Relaxed point defects in NaBaYSe3 (Cmcm)

Each is one defect in a periodic cell, named by the atoms that it adds and removes. Nearby atoms may have rearranged, and its site needn't be the most stable one. Unless it was free, the lattice is the bulk crystal's, which may come from another functional.

One Se vacancy (Ba10Na10Se29Y10), relaxed in HSE06:
59
Lattice="0 0 10.8242 -10.9755 -7.1332 0 10.9755 -7.1332 0" pbc="T T T"
Y -6.632 -7.159 0.032
Y 6.632 -7.159 0.032
Y -2.208 -7.116 0.008
Y 2.208 -7.116 0.008
Se -4.382 -9.026 0.523
Se 0 -9.02 0.522
Se 4.382 -9.026 0.523
Se -2.216 -1.89 0.574
Se 2.216 -1.89 0.574
Ba -2.184 -10.69 2.706
Ba 2.184 -10.69 2.706
Na -4.42 -7.443 2.706
Na 0 -7.441 2.706
Na 4.42 -7.443 2.706
Na -9.154 -7.193 2.706
Na 9.154 -7.193 2.706
Se -6.668 -6.011 2.706
Se -2.204 -5.972 2.706
Se 2.204 -5.972 2.706
Se 6.668 -6.011 2.706
Ba -4.398 -3.587 2.706
Ba 4.398 -3.587 2.706
Ba 0 -3.517 2.706
Se -2.216 -1.89 4.838
Se 2.216 -1.89 4.838
Se -4.382 -9.026 4.889
Se 0 -9.02 4.89
Se 4.382 -9.026 4.889
Y -6.632 -7.159 5.38
Y 6.632 -7.159 5.38
Y -2.208 -7.116 5.404
Y 2.208 -7.116 5.404
Y 0 -0.13 5.483
Se -2.124 -12.414 5.862
Se 2.124 -12.414 5.862
Se -4.415 -5.246 5.913
Se 0 -5.243 5.921
Se 4.415 -5.246 5.913
Ba -4.405 -10.645 8.118
Ba 0 -10.644 8.118
Ba 4.405 -10.645 8.118
Se -6.616 -8.276 8.118
Se -2.207 -8.267 8.118
Se 2.207 -8.267 8.118
Se 6.616 -8.276 8.118
Na -8.799 -6.758 8.118
Na -4.421 -6.784 8.118
Na 0 -6.788 8.118
Na 4.421 -6.784 8.118
Na 8.799 -6.758 8.118
Ba -2.217 -3.565 8.118
Ba 2.217 -3.565 8.118
Se 0 -1.228 8.118
Se -4.415 -5.246 10.323
Se 0 -5.243 10.315
Se 4.415 -5.246 10.323
Se -2.124 -12.414 10.375
Se 2.124 -12.414 10.375
Y 0 -0.13 10.753
